Relaxed surfaces of Nb3Ti2Cu2 (I4/mmm)

Miller indices refer to the conventional cell with roughly a = 3.2 Å, c = 21.4 Å. A slab's termination, or an adsorbate's site, needn't be the most stable one. Unless it was free, the lattice is the bulk crystal's, which may come from another functional.

A (001) slab (2 Cu, 3 Nb and 2 Ti atoms), relaxed in r2SCAN:
7
Lattice="3.2152 0 0 0 3.2152 0 0 0 24.2553" pbc="T T F"
Cu 0 0 7.458
Ti 1.608 1.608 8.813
Nb 0 0 10.453
Nb 1.608 1.608 12.128
Nb 0 0 13.803
Ti 1.608 1.608 15.443
Cu 0 0 16.798

A (110) slab (10 Cu, 15 Nb and 10 Ti atoms), relaxed in r2SCAN:
35
Lattice="4.5469 0 0 -2.2735 10.7353 0 0 0 23.8739" pbc="T T F"
Nb 0 0 7.349
Nb 2.273 1.609 7.448
Nb 0 9.126 7.448
Ti 0 3.37 7.513
Cu 2.273 4.699 7.542
Cu 0 6.036 7.542
Ti 2.273 7.366 7.513
Nb 2.273 0 9.632
Nb 0 1.661 9.628
Nb 2.273 9.074 9.628
Ti 2.273 3.326 9.669
Cu 0 4.725 9.716
Cu 2.273 6.01 9.716
Ti 0 7.409 9.669
Nb 0 0 11.937
Nb 2.273 1.626 11.937
Ti 0 3.318 11.937
Cu 2.273 4.724 11.937
Cu 0 6.011 11.937
Ti 2.273 7.417 11.937
Nb 0 9.109 11.937
Nb 2.273 0 14.242
Nb 0 1.661 14.246
Ti 2.273 3.326 14.205
Cu 0 4.725 14.158
Cu 2.273 6.01 14.158
Ti 0 7.409 14.205
Nb 2.273 9.074 14.246
Cu 2.273 4.699 16.332
Cu 0 6.036 16.332
Nb 2.273 1.609 16.425
Ti 0 3.37 16.361
Ti 2.273 7.366 16.361
Nb 0 9.126 16.425
Nb 0 0 16.524

A (107) slab (10 Cu, 15 Nb and 10 Ti atoms), relaxed in r2SCAN:
35
Lattice="3.2152 0 0 -1.6076 15.5524 0 0 0 24.064" pbc="T T F"
Nb 1.608 14.999 7.526
Nb 1.608 1.732 7.619
Ti 0 12.586 7.588
Nb 0 3.925 7.668
Cu 1.608 10.225 7.671
Ti 1.608 6.115 7.882
Cu 0 8.262 7.878
Ti 0 10.194 9.666
Nb 1.608 12.557 9.727
Cu 1.608 8 9.776
Nb 0 14.899 9.791
Nb 0 1.634 9.896
Cu 0 6 9.948
Ti 1.608 3.904 9.992
Ti 0 7.82 11.877
Nb 1.608 10.138 11.945
Cu 1.608 5.707 11.96
Nb 0 12.494 12.032
Cu 0 3.728 12.104
Nb 1.608 14.85 12.119
Ti 1.608 1.615 12.187
Cu 1.608 3.435 14.116
Ti 0 5.532 14.072
Nb 1.608 7.802 14.168
Cu 0 1.435 14.288
Nb 0 10.089 14.273
Nb 1.608 12.431 14.338
Ti 0 14.794 14.398
Cu 1.608 1.173 16.186
Ti 0 3.32 16.182
Nb 1.608 5.511 16.396
Nb 0 7.703 16.445
Cu 1.608 14.763 16.393
Nb 1.608 9.989 16.538
Ti 0 12.402 16.476

A (105) slab (8 Cu, 12 Nb and 8 Ti atoms), relaxed in r2SCAN with the first 11 atoms held:
28
Lattice="3.2152 0 0 -1.6076 13.411 0 0 0 24.6206" pbc="T T F"
Nb 1.608 9.557 10.531
Nb 0 7.263 10.821
Ti 1.608 4.95 11.097
Cu 0 2.874 11.552
Cu 1.608 0.902 12.083
Ti 1.608 12.237 12.537
Nb 0 9.924 12.813
Nb 1.608 7.63 13.104
Nb 0 5.336 13.395
Ti 1.608 3.023 13.671
Cu 0 0.947 14.125
Ti 0 2.493 7.583
Nb 1.608 0.346 7.7
Nb 1.608 11.578 8.01
Nb 0 9.316 8.279
Ti 1.608 6.949 8.65
Cu 0 4.699 9.074
Cu 1.608 2.777 9.569
Ti 0 0.708 9.992
Nb 0 11.859 10.263
Cu 0 12.409 14.593
Ti 1.608 10.215 15.027
Nb 0 7.901 15.415
Nb 1.608 5.589 15.65
Nb 0 3.418 15.956
Ti 1.608 1.207 16.149
Cu 1.608 12.499 16.467
Cu 0 10.603 16.941

A (112) slab (10 Cu, 15 Nb and 10 Ti atoms), relaxed in r2SCAN:
35
Lattice="4.5469 0 0 0 10.9734 0 0 0 25.6396" pbc="T T F"
Cu 0 5.888 7.755
Ti 2.273 7.271 7.892
Nb 0 8.938 8.134
Nb 2.273 10.536 8.321
Nb 0 1.116 8.724
Ti 2.273 2.817 9.114
Cu 0 4.108 9.423
Cu 2.273 5.393 9.614
Ti 0 6.765 9.986
Nb 2.273 8.422 10.262
Nb 0 10.055 10.572
Nb 2.273 0.71 10.877
Ti 0 2.332 11.256
Cu 2.273 3.702 11.562
Cu 0 4.938 11.887
Ti 2.273 6.299 12.172
Nb 0 7.952 12.523
Nb 2.273 9.56 12.82
Nb 0 0.195 13.117
Ti 2.273 1.848 13.468
Cu 0 3.209 13.753
Cu 2.273 4.445 14.077
Ti 0 5.815 14.383
Nb 2.273 7.437 14.763
Nb 0 9.066 15.068
Nb 2.273 10.698 15.378
Ti 0 1.382 15.653
Cu 2.273 2.754 16.025
Cu 0 4.039 16.216
Ti 2.273 5.33 16.526
Nb 0 7.031 16.916
Nb 2.273 8.585 17.319
Nb 0 10.183 17.506
Ti 2.273 0.876 17.748
Cu 0 2.26 17.884
